Relaxed structures: GaAs0.625P0.375/Al0.1875Ga0.8125As on GaAs(001)

Each layer is strained to the substrate's lattice, and an alloy is one quasirandom cell.

A superlattice of the two layers (Al4As41Ga44P7), relaxed in r2SCAN:
96
Lattice="7.9917 0 0 0 7.9917 0 0 0 33.4489" pbc="T T T"
Ga 3.996 0.001 0.646
Ga 0 4.011 0.65
Ga 3.996 3.996 0.636
Ga 0 7.977 0.665
As 2.005 4.005 2.046
As 5.987 4.005 2.046
As 2.006 7.983 2.067
As 5.986 7.983 2.067
Ga 2 2.009 3.446
Ga 5.992 2.009 3.446
Ga 2.043 5.984 3.481
Ga 5.949 5.984 3.481
As 3.996 2.014 4.85
As 0 5.977 4.846
P 3.996 5.975 4.836
As 0 2.016 4.85
Ga 3.996 4.049 6.239
Ga 3.996 7.936 6.165
Ga 0 7.99 6.217
Ga 0 4 6.287
P 2.013 4.012 7.582
P 5.979 4.012 7.582
As 2.014 7.978 7.588
As 5.977 7.978 7.588
Ga 2.05 2.049 8.919
Ga 5.942 2.049 8.919
Ga 2.001 5.945 8.963
Ga 5.99 5.945 8.963
As 0 2.013 10.279
P 3.996 2.017 10.277
P 0 5.974 10.273
P 3.996 5.976 10.275
Ga 3.996 3.999 11.604
Ga 0 7.935 11.618
Ga 3.996 7.989 11.569
Ga 0 4.049 11.65
As 2.015 4.013 13.03
As 5.977 4.013 13.03
As 2.014 7.973 13.006
As 5.977 7.973 13.006
Ga 1.999 1.993 14.395
Ga 5.993 1.993 14.395
Ga 2.058 5.997 14.454
Ga 5.934 5.997 14.454
As 0 1.991 15.804
As 3.996 1.993 15.804
As 0 5.999 15.802
P 3.996 5.998 15.827
Ga 0 3.998 17.201
Ga 3.996 4.034 17.173
Al 0 7.987 17.211
Ga 3.996 7.954 17.185
As 2.006 4.003 18.597
As 5.985 4.003 18.597
As 2.004 7.984 18.602
As 5.987 7.984 18.602
Ga 2.008 1.999 20
Ga 5.983 1.999 20
Ga 2.001 5.992 20.015
Ga 5.991 5.992 20.015
As 0 1.998 21.406
As 3.996 1.999 21.422
As 0 5.993 21.423
As 3.996 5.992 21.426
Al 0 0.003 22.819
Ga 3.996 0.001 22.832
Al 0 3.992 22.819
Ga 3.996 3.995 22.832
As 1.994 0.001 24.234
As 5.998 0.001 24.234
As 1.995 3.995 24.233
As 5.997 3.995 24.233
Ga 2.001 2 25.646
Ga 5.991 2 25.646
Ga 2.001 5.992 25.645
Ga 5.991 5.992 25.645
As 0 1.997 27.053
As 3.996 1.998 27.056
As 0 5.995 27.053
As 3.996 5.994 27.058
Al 0 0 28.46
Ga 3.996 0.002 28.466
Ga 0 3.996 28.459
Ga 3.996 3.994 28.466
As 1.995 0.004 29.87
As 5.997 0.004 29.87
As 1.996 3.993 29.873
As 5.996 3.993 29.873
Ga 1.992 1.996 31.289
Ga 6 1.996 31.289
Ga 2.001 5.996 31.274
Ga 5.991 5.996 31.274
As 0 1.995 32.709
As 3.996 1.997 32.686
As 0 5.998 32.68
As 3.996 5.996 32.683
